Relaxed structures from a DFT study of Sb on Si's site in Si2N2O (Cmc21)

They can include metastable forms, forms that only their symmetry keeps from distorting, and reference structures, such as a clean host or a free molecule. Many lattices were held, and may come from another functional. Learned potentials proposed many of the starting structures, and made any amorphous part.

A supercell with the defect (64 N, 32 O, 1 Sb and 63 Si atoms, net moment 1 μB), relaxed in HSE06:
160
Lattice="4.4423 8.2515 -9.7118 -4.4423 -8.2515 -9.7118 -13.327 -2.7505 0" pbc="T T T"
N -1.936 -0.701 -18.667
Si -11.756 -3.572 -17.01
Si -10.433 -0.822 -17.007
Si -7.298 -0.831 -16.998
Si -1.574 -0.836 -16.991
O -13.325 -3.898 -16.756
O -8.868 -1.165 -16.757
N -11.388 -2.05 -16.272
N -6.385 -2.076 -16.233
N -2.499 -2.08 -16.243
N -6.92 0.676 -16.238
N -1.95 0.666 -16.234
Si -10.48 -4.683 -14.595
Si -11.774 -1.905 -14.607
Si -6.025 -1.932 -14.559
Si -2.879 -1.929 -14.574
Si -10.437 0.823 -14.563
Si -7.298 0.825 -14.567
Si -1.589 0.833 -14.568
Si -7.339 -4.665 -14.548
O -8.915 -4.341 -14.318
O -4.452 -1.632 -14.322
O -8.869 1.137 -14.305
O -0.015 1.169 -14.336
N -10.802 -6.239 -13.909
N -11.437 -3.43 -13.886
N -6.421 -3.427 -13.784
N -2.489 -3.427 -13.809
N -10.832 -0.69 -13.82
N -6.926 -0.679 -13.804
N -1.991 -0.667 -13.817
N -6.391 2.081 -13.82
N -2.511 2.074 -13.809
Si -10.505 -6.384 -12.233
Si -11.845 -3.562 -12.231
Si -7.334 -6.302 -12.091
Si -6.016 -3.575 -12.118
Si -2.869 -3.584 -12.138
Si -10.447 -0.851 -12.149
Si -7.299 -0.837 -12.133
Si -1.65 -0.804 -12.146
Si -6.042 1.931 -12.145
Si -2.902 1.937 -12.142
Si -1.563 4.657 -12.139
Si 1.584 4.661 -12.143
O -8.924 -6.569 -11.871
O -4.443 -3.923 -11.911
O -13.403 -3.798 -11.926
O -8.873 -1.181 -11.905
O -4.472 1.63 -11.901
O 0.011 4.335 -11.904
N -11.063 -4.918 -11.603
N -15.262 -7.566 -11.381
N -11.365 -7.618 -11.406
N -11.363 -2.11 -11.39
N -6.348 -2.059 -11.369
N -2.499 -2.08 -11.377
N -10.822 0.66 -11.389
N -6.949 0.678 -11.389
N -2.032 0.68 -11.368
N -6.418 3.431 -11.385
N -2.494 3.428 -11.377
N 1.953 6.17 -11.384
N -6.95 -4.794 -11.309
Sb -10.183 -4.507 -9.827
Si -16.168 -10.172 -9.718
Si -5.984 -7.453 -9.706
Si -14.876 -7.409 -9.713
Si -11.726 -7.432 -9.73
Si -11.812 -1.872 -9.729
Si -5.911 -1.896 -9.708
Si -2.822 -1.897 -9.698
Si -10.452 0.822 -9.715
Si -7.306 0.807 -9.713
Si -1.602 0.854 -9.716
Si -6.023 3.571 -9.719
Si -2.88 3.581 -9.708
Si -1.572 6.317 -9.713
Si 1.576 6.317 -9.712
Si -7.103 -4.646 -9.59
O -0.042 1.271 -9.557
O -13.299 -7.086 -9.487
O -4.415 -7.121 -9.491
O -4.368 -1.455 -9.481
O -8.878 1.124 -9.463
O -4.453 3.907 -9.488
O 0.003 6.637 -9.472
N -15.249 -8.921 -8.966
N -11.379 -8.944 -8.962
N -10.764 -6.234 -8.954
N -6.067 -3.439 -8.957
N -10.844 -0.676 -8.959
N -6.922 -0.711 -8.971
N -6.386 2.058 -8.969
N -6.93 4.821 -8.964
N 1.949 4.811 -8.96
N -6.848 -6.204 -8.928
N -11.517 -3.353 -8.91
N -2.479 -3.416 -8.945
N -1.877 -0.666 -8.942
N -2.528 2.075 -8.939
N -1.952 4.815 -8.948
O -8.493 -4.193 -8.847
Si -10.433 -6.332 -7.277
Si -7.282 -6.319 -7.272
Si -2.816 -3.566 -7.262
Si -7.311 -0.86 -7.306
Si -10.46 -0.833 -7.286
Si -1.565 -0.799 -7.255
Si -6.028 1.913 -7.295
Si -2.89 1.933 -7.266
Si -1.578 4.667 -7.275
Si 1.57 4.663 -7.288
Si -11.781 -3.558 -7.238
Si -5.91 -3.577 -7.249
O -8.887 -1.172 -7.066
O -8.856 -6.623 -7.008
O -4.459 1.597 -7.025
O -0.003 4.339 -7.045
O -13.338 -3.879 -6.94
O -4.361 -3.904 -6.911
N -6.961 0.659 -6.57
N -6.394 3.43 -6.556
N -15.211 -7.562 -6.532
N -10.835 -4.815 -6.539
N -6.854 -4.826 -6.517
N -11.385 -2.053 -6.501
N -6.367 -2.076 -6.532
N -2.481 -2.05 -6.519
N -10.829 0.677 -6.531
N -1.96 0.704 -6.504
N -2.512 3.438 -6.507
Si -10.453 -4.663 -4.865
Si -7.298 -4.669 -4.866
Si -6.008 -1.934 -4.856
Si -10.461 0.829 -4.858
Si -7.325 0.791 -4.902
Si -11.765 -1.909 -4.837
Si -2.865 -1.921 -4.849
Si -1.589 0.848 -4.828
O -8.876 -4.341 -4.65
O -4.438 -1.608 -4.603
O -8.885 1.137 -4.626
O -0.013 1.16 -4.588
N -11.381 -3.426 -4.1
N -6.382 -3.436 -4.095
N -2.477 -3.432 -4.101
N -10.84 -0.669 -4.091
N -6.95 -0.703 -4.117
N -1.963 -0.668 -4.089
N -2.513 2.089 -4.057
Si -11.762 -3.57 -2.429
Si -7.313 -0.863 -2.441
Si -10.452 -0.824 -2.427
Si -1.589 -0.82 -2.423
O -13.339 -3.868 -2.185
O -8.885 -1.169 -2.195
N -11.368 -2.068 -1.677
N -6.383 -2.09 -1.674
N -1.978 0.681 -1.654
